Relaxed point defects in HgTe4Mo2 (P-3m1)

Each is one defect in a periodic cell, named by the atoms that it adds and removes. Nearby atoms may have rearranged, and its site needn't be the most stable one. Unless it was free, the lattice is the bulk crystal's, which may come from another functional.

One interstitial H atom (HHg9Mo18Te36, atomic moments summing to 0.9 μB), loosely relaxed in r2SCAN+rVV10:
64
Lattice="10.6012 0 0 5.3006 9.1809 0 0 0 17.0828" pbc="T T T"
Hg 7.034 0.003 0.003
Hg 10.611 0.051 0.001
Hg 12.336 3.049 0.005
Hg 5.308 3.061 0.005
Hg 8.858 3.066 0.035
Hg 3.593 6.147 0.002
Te 7.045 8.118 3.139
Te 7.063 2.039 3.22
Te 3.527 2.083 3.191
Te 5.308 5.106 3.214
Te 8.827 5.128 3.209
Te 12.379 5.122 3.191
Te 10.627 8.146 3.192
Te 14.141 8.177 3.204
Te 10.649 2.052 3.27
H 3.597 0.008 5.016
Mo 1.834 0.883 5.011
Mo 5.282 1.023 5.009
Mo 8.833 1.016 5.01
Mo 3.531 4.138 5.005
Mo 7.082 4.094 5.01
Mo 10.618 4.183 5.009
Mo 12.403 7.142 5.006
Mo 5.318 7.165 5.008
Mo 8.792 7.179 5.011
Te 7.062 2.039 6.802
Te 3.529 2.09 6.826
Te 10.651 2.055 6.753
Te 5.307 5.108 6.804
Te 8.829 5.128 6.814
Te 12.382 5.123 6.823
Te 10.634 8.147 6.828
Te 14.142 8.177 6.814
Te 7.044 8.119 6.882
Te 1.751 1.017 10.292
Te 5.284 1.016 10.295
Te 8.816 1.016 10.29
Te 3.517 4.077 10.298
Te 7.049 4.076 10.292
Te 10.585 4.076 10.296
Te 5.281 7.135 10.299
Te 8.821 7.139 10.293
Te 12.352 7.139 10.297
Mo 3.513 2.032 12.092
Mo 7.049 2.034 12.09
Mo 10.58 2.027 12.089
Mo 5.281 5.088 12.094
Mo 8.811 5.095 12.089
Mo 12.35 5.096 12.093
Mo 7.051 8.155 12.088
Mo 10.582 8.153 12.093
Mo 14.112 8.157 12.093
Te 1.753 1.016 13.883
Te 5.289 1.019 13.887
Te 8.819 1.019 13.888
Te 3.519 4.077 13.889
Te 7.056 4.077 13.887
Te 10.586 4.076 13.881
Te 5.289 7.14 13.883
Te 8.821 7.139 13.882
Te 12.355 7.139 13.889
Hg 7.137 6.129 17.067
Hg 10.586 6.101 17.075
Hg 8.756 9.159 17.061

One interstitial H atom (HHg19Mo38Te76, charge +1), relaxed in r2SCAN+rVV10:
134
Lattice="12.3681 9.1809 0 -1.7669 15.3016 0 3.5337 0 17.0828" pbc="T T T"
Hg 0.116 6.143 0.002
Hg 3.645 6.138 0.002
Hg 7.175 6.135 -0.001
Hg 1.876 9.196 0.001
Hg 5.412 9.197 0.003
Hg 3.648 12.252 0.001
Hg 7.195 12.254 0.006
Hg 10.762 12.262 -0.001
Hg 5.414 15.31 0.004
Hg 8.95 15.312 0.004
Hg 3.646 18.373 0.004
Hg 7.173 18.372 0.002
Hg 10.707 18.377 0.006
Te 1.763 5.086 3.195
Te 5.287 5.062 3.195
Te -0.006 8.148 3.195
Te 3.532 8.133 3.194
Te 7.057 8.124 3.196
Te 10.573 8.118 3.167
Te 1.775 11.19 3.196
Te 5.312 11.189 3.194
Te 8.853 11.185 3.202
Te 12.368 11.231 3.161
Te 0.029 14.238 3.164
Te 3.544 14.249 3.196
Te 7.073 14.252 3.198
Te 10.598 14.27 3.196
Te 1.745 17.302 3.203
Te 5.289 17.307 3.197
Te 8.828 17.324 3.198
Te 7.052 20.367 3.196
Te 10.597 20.396 3.204
Mo 1.722 0.97 5
Mo 3.511 4.047 4.999
Mo 1.758 7.125 4.998
Mo 5.289 7.102 4.998
Mo 8.831 7.111 4.999
H 12.355 9.137 5.002
Mo 0 10.189 4.999
Mo 3.542 10.172 4.997
Mo 7.077 10.16 4.997
Mo 10.639 10.154 4.999
Mo 1.767 13.232 4.998
Mo 5.307 13.226 4.998
Mo 8.845 13.231 4.999
Mo 12.362 13.241 4.998
Mo 3.518 16.283 4.999
Mo 7.062 16.295 4.999
Mo 10.596 16.309 4.999
Mo 5.284 19.347 4.999
Mo 8.824 19.369 4.999
Mo 10.601 22.458 5
Te 3.511 2 6.799
Te 1.762 5.085 6.804
Te 5.287 5.063 6.804
Te 3.531 8.134 6.802
Te 7.056 8.125 6.802
Te 10.571 8.117 6.834
Te 1.776 11.19 6.803
Te 5.312 11.189 6.803
Te 8.852 11.182 6.796
Te 12.366 11.232 6.838
Te 0.03 14.236 6.838
Te 3.543 14.248 6.804
Te 7.072 14.251 6.8
Te 10.599 14.268 6.804
Te 5.289 17.307 6.803
Te 8.827 17.324 6.802
Te 12.361 17.327 6.805
Te 7.051 20.367 6.803
Te 10.597 20.395 6.798
Te 3.537 4.082 10.285
Te 7.071 4.081 10.283
Te 1.769 7.143 10.283
Te 5.304 7.142 10.285
Te 8.836 7.14 10.288
Te 3.536 10.202 10.285
Te 7.071 10.202 10.285
Te 10.605 10.202 10.289
Te 14.139 10.201 10.288
Te 1.771 13.263 10.288
Te 5.304 13.261 10.285
Te 8.837 13.261 10.285
Te 12.371 13.263 10.286
Te 3.536 16.323 10.286
Te 7.071 16.322 10.283
Te 10.604 16.322 10.285
Te 8.837 19.383 10.285
Te 12.37 19.384 10.286
Te 10.605 22.443 10.288
Mo 3.539 2.042 12.086
Mo 5.307 5.102 12.084
Mo 8.839 5.101 12.086
Mo 3.538 8.162 12.085
Mo 7.072 8.163 12.087
Mo 10.606 8.162 12.087
Mo 1.771 11.222 12.086
Mo 5.305 11.222 12.085
Mo 8.839 11.222 12.087
Mo 12.374 11.223 12.087
Mo 3.54 14.283 12.086
Mo 7.073 14.282 12.085
Mo 10.606 14.282 12.086
Mo 14.141 14.284 12.085
Mo 5.306 17.343 12.084
Mo 8.839 17.343 12.084
Mo 12.373 17.344 12.085
Mo 10.606 20.403 12.087
Mo 12.374 23.464 12.088
Te 3.539 4.083 13.884
Te 7.071 4.08 13.885
Te 5.304 7.141 13.885
Te 8.838 7.141 13.886
Te 12.372 7.141 13.887
Te 3.537 10.202 13.885
Te 7.07 10.202 13.886
Te 10.605 10.203 13.886
Te 14.14 10.204 13.886
Te 1.773 13.262 13.886
Te 5.305 13.261 13.885
Te 8.839 13.262 13.885
Te 12.374 13.264 13.886
Te 3.538 16.323 13.885
Te 7.071 16.322 13.883
Te 10.604 16.324 13.884
Te 14.138 16.323 13.885
Te 8.837 19.382 13.885
Te 12.372 19.383 13.886
Hg 5.428 3.076 17.081
Hg 12.483 9.201 17.075
Hg 3.643 12.25 17.076
Hg 1.883 15.31 17.076
Hg 5.416 15.31 17.079
Hg 12.473 21.433 17.076

One interstitial H atom (HHg19Mo38Te76, charge -1), loosely relaxed in r2SCAN+rVV10:
134
Lattice="12.3681 9.1809 0 -1.7669 15.3016 0 3.5337 0 17.0828" pbc="T T T"
Hg 1.767 3.064 0.001
Hg 0.002 6.126 0.004
Hg 3.537 6.126 0.01
Hg 7.069 6.123 0.007
Hg 1.769 9.183 0.008
Hg 5.304 9.181 0.001
Hg 8.839 9.183 0.007
Hg 3.537 12.242 -0.001
Hg 7.073 12.245 0.005
Hg 10.611 12.241 0.02
Hg 5.302 15.303 0.001
Hg 8.839 15.302 0.004
Hg 7.067 18.361 0.01
Hg 10.597 18.364 0.007
Hg 8.834 21.423 0.009
Te 0.008 14.251 3.107
Te 1.786 5.149 3.198
Te 5.336 5.141 3.196
Te 0.017 8.192 3.206
Te 3.555 8.196 3.217
Te 7.1 8.189 3.214
Te 10.629 8.183 3.2
Te 5.336 11.239 3.197
Te 8.877 11.247 3.207
Te 1.79 11.259 3.217
Te 3.579 14.283 3.179
Te 7.082 14.304 3.213
Te 10.614 14.311 3.194
Te 1.778 17.415 3.194
Te 5.294 17.358 3.21
Te 8.853 17.362 3.204
Te 7.088 20.421 3.202
Te 10.618 20.426 3.223
Te 12.451 11.231 3.263
Mo 1.864 0.868 5.01
Mo 3.56 4.17 5.005
Mo 1.775 7.167 5.008
Mo 5.332 7.161 5.008
Mo 8.868 7.152 5.007
Mo 0.028 10.226 5.008
Mo 3.574 10.242 5.009
Mo 7.098 10.235 5.007
Mo 10.625 10.198 5.008
Mo 1.73 13.315 5.01
Mo 5.323 13.255 5.008
Mo 8.861 13.286 5.006
Mo 12.392 13.354 5.006
H 1.841 15.307 5.011
Mo 3.522 16.332 5.007
Mo 7.079 16.349 5.005
Mo 10.617 16.339 5.007
Mo 5.313 19.408 5.005
Mo 8.838 19.395 5.006
Mo 10.657 22.49 5.007
Te 3.547 2.114 6.824
Te 1.789 5.146 6.816
Te 5.335 5.137 6.819
Te 3.555 8.193 6.803
Te 7.1 8.187 6.804
Te 10.63 8.181 6.815
Te 5.337 11.236 6.821
Te 8.877 11.247 6.811
Te 12.451 11.232 6.757
Te 1.791 11.257 6.804
Te 3.58 14.282 6.84
Te 7.083 14.305 6.803
Te 10.615 14.309 6.821
Te 5.295 17.357 6.804
Te 8.852 17.36 6.81
Te 12.386 17.372 6.813
Te 7.086 20.419 6.812
Te 10.617 20.424 6.796
Te 0.007 14.248 6.911
Te 3.537 4.083 10.288
Te 7.071 4.08 10.284
Te 1.771 7.148 10.28
Te 5.306 7.146 10.283
Te 8.842 7.14 10.286
Te 3.539 10.204 10.285
Te 7.074 10.202 10.286
Te 10.608 10.203 10.282
Te 14.141 10.201 10.285
Te 1.775 13.262 10.287
Te 5.303 13.262 10.286
Te 8.839 13.263 10.282
Te 12.374 13.261 10.284
Te 3.537 16.319 10.284
Te 7.072 16.321 10.283
Te 10.606 16.323 10.283
Te 8.84 19.384 10.283
Te 12.375 19.386 10.284
Te 10.606 22.441 10.286
Mo 3.54 2.035 12.087
Mo 5.309 5.106 12.085
Mo 8.842 5.098 12.086
Mo 3.539 8.163 12.086
Mo 7.074 8.161 12.087
Mo 10.608 8.166 12.088
Mo 1.773 11.224 12.09
Mo 5.308 11.225 12.088
Mo 8.843 11.224 12.086
Mo 12.374 11.219 12.087
Mo 3.541 14.282 12.092
Mo 7.071 14.279 12.086
Mo 10.605 14.284 12.084
Mo 14.138 14.291 12.085
Mo 5.305 17.342 12.085
Mo 8.84 17.346 12.084
Mo 12.375 17.347 12.085
Mo 10.608 20.399 12.087
Mo 12.377 23.468 12.086
Te 3.538 4.082 13.88
Te 7.071 4.079 13.884
Te 5.305 7.141 13.886
Te 8.842 7.14 13.885
Te 12.376 7.14 13.884
Te 3.541 10.2 13.885
Te 7.075 10.201 13.885
Te 10.606 10.202 13.887
Te 14.14 10.202 13.89
Te 1.771 13.262 13.889
Te 5.307 13.26 13.891
Te 8.841 13.262 13.885
Te 12.375 13.262 13.882
Te 3.542 16.322 13.887
Te 7.073 16.32 13.885
Te 10.605 16.323 13.884
Te 14.138 16.325 13.886
Te 8.839 19.38 13.886
Te 12.375 19.382 13.887
Hg 3.533 0.004 17.075
Hg 3.535 12.235 17.053
Hg 5.303 15.305 17.069
Hg 7.072 18.365 17.076
